Relaxed structures: P63/mmc InGaO3(11-20) on I4/mmm Rb2HgO2(001)

1 cell of InGaO3(11-20) on 4 of Rb2HgO2(001), with [1-100] along [1-10]; the film is strained by +0.5% and −3.9% in the plane and +1.9% along its normal. The learned potential PET-MAD placed the film on the substrate, for up to three pairs of terminations. DFT then relaxed up to 6 Å on each side of the interface, with the rest of the substrate held and the rest of the film rigid, and the same atoms of each slab alone.

The interface (22 Ga, 12 Hg, 22 In, 90 O and 24 Rb atoms), relaxed in r2SCAN+rVV10:
170
Lattice="4.0872 4.0872 0 -8.1744 8.1744 0 0 0 51.84" pbc="T T F"
Rb -2.037 2.052 6.786
Rb 2.05 2.052 6.786
Rb -6.124 6.139 6.786
Rb -2.037 6.139 6.786
O 0.009 0.011 7.286
O -4.079 4.098 7.286
O 0.009 4.098 7.286
O -4.079 8.185 7.286
Hg 0.004 0.006 9.256
Hg -4.083 4.093 9.256
Hg 0.004 4.093 9.256
Hg -4.083 8.18 9.256
O 0 0 11.225
O -4.087 4.087 11.225
O 0 4.087 11.225
O -4.087 8.174 11.225
Rb -2.044 2.044 11.627
Rb 2.044 2.044 11.627
Rb -6.131 6.131 11.627
Rb -2.044 6.131 11.627
Rb 0 0 13.986
Rb -4.087 4.087 13.986
Rb 0 4.087 13.986
Rb -4.087 8.174 13.986
O -2.044 2.044 14.388
O 2.044 2.044 14.388
O -6.131 6.131 14.388
O -2.044 6.131 14.388
Hg -2.044 2.044 16.372
Hg 2.044 2.044 16.372
Hg -6.131 6.131 16.372
Hg -2.044 6.131 16.372
O -2.044 2.044 18.356
O 2.044 2.044 18.356
O -6.131 6.131 18.356
O -2.044 6.131 18.356
Rb 0 0 18.759
Rb -4.087 4.087 18.759
Rb 0 4.087 18.759
Rb -4.087 8.174 18.759
Rb -2.044 2.044 21.117
Rb 2.044 2.044 21.117
Rb -6.131 6.131 21.117
Rb -2.044 6.131 21.117
O -0.002 4.09 21.347
O -4.088 8.179 21.346
O -0.012 0.022 21.824
O -0.019 8.188 21.824
Hg -0.038 3.976 23.314
Hg -3.987 8.201 23.315
Hg -0.028 0.041 23.789
Hg -0.045 8.195 23.788
O -0.07 3.871 25.248
O -3.896 8.22 25.25
Rb 1.848 6.024 25.591
Rb -6.045 6.306 25.59
O -0.021 0.036 25.792
Rb -2.001 6.031 25.753
O -0.053 8.179 25.792
Rb -6.044 10.159 25.753
O 0.799 2.037 28.05
In 3.995 4.131 28.025
In -4.144 4.166 28.025
O -1.969 4.403 27.978
O -4.416 10.129 27.978
O 2.305 5.658 28.125
O -5.672 5.855 28.126
O -2.05 7.361 28.051
Ga -0.699 3.099 28.304
Ga -3.113 8.859 28.305
O 0.186 6.689 29.585
O -6.704 7.975 29.585
In -1.801 5.879 29.666
In -5.893 9.962 29.666
O 2.784 3.843 29.833
O -0.001 4.012 29.812
Ga 1.462 5.238 29.753
O -3.857 5.377 29.833
Ga -5.253 6.699 29.753
O -4.025 8.16 29.813
O 0.804 1.876 31.378
O -5.99 6.043 31.412
O 2.119 5.974 31.412
O -1.89 7.355 31.38
In 0.181 7.989 31.409
In -3.916 12.067 31.41
Ga -0.551 3.209 31.479
O -1.872 4.584 31.476
Ga -3.223 8.71 31.479
O -4.596 10.033 31.474
O 0.134 3.918 33.114
O 2.855 3.94 33.113
O -3.965 5.294 33.115
Ga 1.502 5.285 33.114
In -1.899 5.971 33.116
O 0.166 6.649 33.116
Ga -5.3 6.657 33.114
O -6.651 8.005 33.114
O -3.931 8.025 33.113
In -5.985 10.06 33.114
O 0.812 1.896 34.806
Ga -0.542 3.241 34.807
O -1.877 4.606 34.809
O -5.975 5.982 34.807
O 2.177 5.961 34.807
O -1.921 7.337 34.808
In 0.144 8.015 34.809
Ga -3.257 8.701 34.807
O -4.607 10.049 34.807
In -3.941 12.104 34.807
O 0.134 3.918 36.5
O 2.855 3.94 36.5
O -3.965 5.294 36.502
Ga 1.502 5.285 36.5
In -1.899 5.971 36.502
O 0.166 6.649 36.503
Ga -5.3 6.657 36.5
O -6.651 8.005 36.501
O -3.931 8.025 36.5
In -5.985 10.06 36.5
O 0.812 1.896 38.193
Ga -0.542 3.241 38.194
O -1.877 4.606 38.196
O -5.975 5.982 38.193
O 2.177 5.961 38.193
O -1.921 7.337 38.195
In 0.144 8.015 38.195
Ga -3.257 8.701 38.193
O -4.607 10.049 38.194
In -3.941 12.104 38.193
O 0.134 3.918 39.886
O 2.855 3.94 39.886
O -3.965 5.294 39.888
Ga 1.502 5.285 39.887
In -1.899 5.971 39.889
O 0.166 6.649 39.889
Ga -5.3 6.657 39.886
O -6.651 8.005 39.887
O -3.931 8.025 39.886
In -5.985 10.06 39.886
O 0.811 1.925 41.535
Ga -0.579 3.223 41.541
O -1.939 7.348 41.535
Ga -3.238 8.739 41.54
O -1.907 4.58 41.63
O 2.191 5.882 41.593
O -5.902 5.973 41.592
In 0.099 8.04 41.562
In -8.056 8.062 41.557
O -4.593 10.068 41.63
O 0.041 6.52 43.095
O -6.536 8.119 43.091
O 0.189 3.732 43.26
Ga 1.427 5.198 43.254
Ga -5.214 6.733 43.252
O -3.748 7.97 43.259
O 2.895 3.95 43.353
O -3.965 5.264 43.353
In -1.992 6.053 43.385
In -6.067 10.152 43.384
Ga -0.752 2.99 44.753
In -7.766 7.808 44.834
In 0.352 7.752 44.836
Ga -3.005 8.913 44.751
O 1.794 6.029 44.907
O -6.046 6.368 44.903
O 0.591 1.723 45.047
O -1.811 4.527 45.034
O -1.738 7.569 45.047
O -4.543 9.969 45.035

The strained slab of P63/mmc InGaO3(11-20) alone (22 Ga, 22 In and 66 O atoms), relaxed in r2SCAN+rVV10:
110
Lattice="4.0872 4.0872 0 -8.1744 8.1744 0 0 0 30.24" pbc="T T F"
O 0.744 1.974 6.598
O -2.058 4.375 6.574
O -1.989 7.416 6.598
O -4.389 10.218 6.573
O 2.249 5.583 6.72
O -5.597 5.911 6.72
In 3.968 4.133 6.794
In -4.148 4.192 6.794
Ga -0.792 3.031 6.868
Ga -3.046 8.951 6.867
In -1.804 5.892 8.241
In -5.907 9.964 8.241
O 0.174 6.681 8.265
O -6.696 7.987 8.264
O -0.048 3.975 8.358
Ga 1.417 5.211 8.366
Ga -5.226 6.743 8.366
O -3.989 8.207 8.358
O 2.74 3.829 8.529
O -3.844 5.421 8.529
O 0.793 1.879 9.989
O 2.1 5.975 10.028
O -5.991 6.061 10.027
O -1.894 7.365 9.99
Ga -0.559 3.206 10.077
In -3.895 3.899 10.062
O -1.854 4.595 10.086
Ga -3.22 8.718 10.077
O -4.608 10.014 10.084
In -3.913 12.054 10.063
O 0.134 3.917 11.733
O 2.855 3.939 11.733
O -3.965 5.293 11.735
Ga 1.502 5.285 11.734
In -1.899 5.971 11.735
O 0.166 6.649 11.736
Ga -5.3 6.657 11.733
O -6.651 8.005 11.734
O -3.931 8.025 11.733
In -5.985 10.06 11.733
O 0.812 1.895 13.426
Ga -0.542 3.241 13.427
O -1.877 4.605 13.429
O -5.975 5.981 13.426
O 2.177 5.961 13.427
O -1.921 7.337 13.428
In 0.144 8.014 13.429
Ga -3.257 8.7 13.426
O -4.607 10.049 13.427
In -3.941 12.103 13.427
O 0.134 3.917 15.12
O 2.855 3.939 15.119
O -3.965 5.293 15.121
Ga 1.502 5.285 15.12
In -1.899 5.971 15.122
O 0.166 6.649 15.122
Ga -5.3 6.657 15.12
O -6.651 8.005 15.12
O -3.931 8.025 15.12
In -5.985 10.06 15.12
O 0.812 1.895 16.813
Ga -0.542 3.241 16.813
O -1.877 4.605 16.816
O -5.975 5.981 16.813
O 2.177 5.961 16.813
O -1.921 7.337 16.814
In 0.144 8.014 16.815
Ga -3.257 8.7 16.813
O -4.607 10.049 16.814
In -3.941 12.103 16.813
O 0.134 3.917 18.506
O 2.855 3.939 18.506
O -3.965 5.293 18.508
Ga 1.502 5.285 18.507
In -1.899 5.971 18.508
O 0.166 6.649 18.509
Ga -5.3 6.657 18.506
O -6.651 8.005 18.507
O -3.931 8.025 18.506
In -5.985 10.06 18.506
O 0.811 1.925 20.154
Ga -0.579 3.222 20.16
O -1.907 4.579 20.25
O 2.191 5.882 20.213
O -5.902 5.972 20.212
O -1.94 7.348 20.154
In 0.099 8.04 20.182
In -8.056 8.061 20.177
Ga -3.238 8.739 20.159
O -4.594 10.068 20.249
O 0.041 6.519 21.715
O -6.536 8.118 21.711
O 0.188 3.732 21.88
Ga 1.427 5.198 21.873
Ga -5.214 6.732 21.872
O -3.748 7.97 21.878
O 2.895 3.949 21.972
O -3.965 5.264 21.973
In -1.992 6.053 22.005
In -6.067 10.151 22.004
Ga -0.753 2.99 23.372
Ga -3.005 8.912 23.371
O 1.794 6.028 23.527
O -6.046 6.368 23.522
In -7.766 7.807 23.453
In 0.352 7.751 23.456
O 0.591 1.723 23.667
O -1.811 4.527 23.654
O -1.738 7.569 23.667
O -4.543 9.969 23.654
